Computed properties of Cs4CdHgTe4 (I222)

This crystal was derived from Cs2CdS2 (Ibam; itself a constructed crystal) by replacing S by Te, then replacing 50% of the Cd by Hg in an ordered pattern.

We optimised the atoms and lattice with plane-wave HSE06 in VASP, keeping the symmetry. We then ran G0W0@r2SCAN (VASP) on the result. For comparison we relaxed it with r2SCAN (VASP) and the machine-learned potential MACE-MPA-0+D3(BJ).

Computing times, on virtual CPUs of a shared Intel Xeon server
Method | k-points | One run
HSE06 (VASP) | 2×2×2 | not given
r2SCAN (VASP) | 5×5×5 | not given
LAK (VASP) | 5×5×5 | not given
TASK (GPAW) | 5×5×5 | 10 min on 6 CPUs
DD-r2SCANH (VASP) | 3×3×3 | not given
G0W0@r2SCAN (VASP) | 2×2×2 | not given
MACE-MPA-0+D3(BJ) | n/a | under 1 s on 1 CPU
One run is the wall time to compute the 10-atom cell from scratch, at fixed geometry with those k-points, plus any analysis of its bands, orbitals and charges, which differs between methods. One run of DD-r2SCANH (VASP) leaves out the run for its permittivity. Semilocal runs correct the energies, forces and stresses of HSE06 (VASP) for a coarse k-mesh, and a single run's time leaves them out.

The G0W0@r2SCAN gap is rough, as its basis and k-mesh aren't fully converged. Spin-orbit coupling is left out of the properties listed below, though the crystal holds Hg and Te. The HSE06 k-mesh is coarse, which can put its gap about 0.05 eV off.

The crystal is orthorhombic, I222 (No. 23), with a = 7.559 Å, b = 8.002 Å, c = 15.485 Å. Its sites are Te 8k (0.249, 0.188, 0.1028); Hg 2b (1/2, 0, 0); Cd 2a (0, 0, 0); Cs 8k (0.247, 0.181, 0.3577).

Property | Method and value
Band gap (eV) | HSE06 gives 2.41, G0W0@r2SCAN gives 2.97, r2SCAN gives 2.03
Formation energy (eV/atom) | HSE06 gives −0.977, r2SCAN gives −1.031, MACE-MPA-0+D3(BJ) gives −0.827
Volume per atom (Å³) | HSE06 gives 46.83, r2SCAN gives 46.71, MACE-MPA-0+D3(BJ) gives 44.99
Bulk modulus (GPa) | MACE-MPA-0+D3(BJ) gives 17

In HSE06 the gap is nearly direct; the conduction edge is mainly Te s, Te p and Hg s.

At 0 K, MACE-MPA-0+D3(BJ) finds no imaginary vibration at the zone centre.